Computed properties of Ag4SrSe2I2 (P4/mmm)

Ag4SrSe2I2 was derived from Li4SrSe2I2 (P4/mmm; itself a randomly generated crystal) by replacing Li by Ag.

VASP relaxed the cell in PBEsol, with PBE PAW potentials (Se, Sr_sv, Ag, I), a 520 eV cutoff, Gaussian smearing of 0.02 eV. That geometry also served for the hybrid HSE06@PBE (GPAW). A copy was also relaxed with the machine-learned potential PET-OMat-S.

Computing times, on virtual CPUs of a shared server
Method | k-points | One run
PBEsol (VASP) | 5×5×2 | not given
HSE06@PBE (GPAW) | 3×3×1 | 72 s on 2 CPUs
PET-OMat-S | n/a | under 1 s on 1 CPU
One run is the wall time to compute the 9-atom cell from scratch, at fixed geometry with those k-points, plus any analysis of its bands, orbitals and charges, which differs between methods.

A machine-learned potential finds that this structure, once disturbed, distorts and gains at least 23 meV per atom. Spin-orbit coupling is left out of the properties listed below, though the crystal holds I. The formation energy's elemental references include the I2 molecule.

Property | Method and value
Band gap (eV) | PBEsol gives 0.90, HSE06@PBE gives 1.94
Formation energy (eV/atom) | PBEsol gives −0.547, PET-OMat-S gives −0.589
Volume per atom (Å³) | PBEsol gives 29.16, PET-OMat-S gives 31.41
Harmonic-mean electron mass (m_e) | PBEsol gives 0.509

In PBEsol the gap is direct; the valence edge is mainly Ag d, Se p and I p; the conduction edge is mainly Sr d.

At 0 K, PBEsol finds it unstable, with imaginary vibration at the zone centre (down to 48i cm⁻¹).

The crystal is tetragonal (P4/mmm). Its primitive cell in JSON:
{"lattice_angstrom": [[4.6246, 0.0, 0.0], [0.0, 4.6246, 0.0], [0.0, 0.0, 12.2701]], "species": ["Ag", "Ag", "Ag", "Ag", "Se", "Se", "Sr", "I", "I"], "fractional": [[0.0, 0.5, 0.1697], [0.5, 0.0, 0.1697], [0.0, 0.5, 0.8303], [0.5, 0.0, 0.8303], [0.5, 0.5, 0.2579], [0.5, 0.5, 0.7421], [0.5, 0.5, 0.5], [0.0, 0.0, 0.0], [0.0, 0.0, 0.5]]}